Relaxed crystal structures

Mo2FeB2 (P4/mbm), relaxed in PBE:
{"group": "P4/mbm", "cell": {"a": 5.772, "c": 3.155}, "sites": [["Mo", "4h", 0.1775, 0.6775, 0.5], ["Fe", "2a", 0, 0, 0], ["B", "4g", 0.3881, 0.8881, 0]]}
